Relaxed structures from a DFT study of these cases:
- bulk tetragonal (P4mm) BaTiO3; stress-free
- bulk cubic perovskite LaNiO3; stress-free
- a shorted capacitor of tetragonal (P4mm) BaTiO3 (001) between NiO2-ended LaNiO3(001) electrodes; 17 cation planes thick, ending in BaO, cubic perovskite LaNiO3 strained to fit the film, abrupt single-domain model

They can include metastable forms, forms that only their symmetry keeps from distorting, and reference structures, such as a clean host or a free molecule. Many lattices were held, and may come from another functional. Learned potentials proposed many of the starting structures, and made any amorphous part.

A periodic stack of film and electrode (9 Ba, 3 La, 4 Ni, 36 O and 8 Ti atoms), relaxed in r2SCAN+rVV10 with its third lattice vector free:
60
Lattice="3.9652 0 0 0 3.9652 0 0 0 47.0333" pbc="T T T"
Ba 0 0 0.044
O 1.983 1.983 0.009
O 1.983 0 2.023
O 0 1.983 2.023
Ti 1.983 1.983 2.095
O 1.983 1.983 3.982
Ba 0 0 4.055
O 1.983 0 6.031
O 0 1.983 6.031
Ti 1.983 1.983 6.12
O 1.983 1.983 8.003
Ba 0 0 8.076
O 1.983 0 10.054
O 0 1.983 10.054
Ti 1.983 1.983 10.146
O 1.983 1.983 12.03
Ba 0 0 12.103
O 1.983 0 14.083
O 0 1.983 14.083
Ti 1.983 1.983 14.177
Ba 0 0 16.132
O 1.983 1.983 16.06
O 1.983 0 18.109
O 0 1.983 18.109
Ti 1.983 1.983 18.202
O 1.983 1.983 20.085
Ba 0 0 20.156
O 1.983 0 22.13
O 0 1.983 22.13
Ti 1.983 1.983 22.222
O 1.983 1.983 24.104
Ba 0 0 24.176
O 1.983 0 26.147
O 0 1.983 26.147
Ti 1.983 1.983 26.239
O 1.983 1.983 28.124
Ba 0 0 28.198
O 1.983 0 30.159
O 0 1.983 30.159
Ti 1.983 1.983 30.251
O 1.983 1.983 32.132
Ba 0 0 32.23
Ni 1.983 1.983 34.061
O 1.983 0 34.213
O 0 1.983 34.213
La 0 0 35.897
O 1.983 1.983 35.92
O 1.983 0 37.796
O 0 1.983 37.796
Ni 1.983 1.983 37.775
La 0 0 39.62
O 1.983 1.983 39.618
O 1.983 0 41.426
O 0 1.983 41.426
Ni 1.983 1.983 41.463
La 0 0 43.342
O 1.983 1.983 43.3
O 1.983 0 44.988
O 0 1.983 44.988
Ni 1.983 1.983 45.208
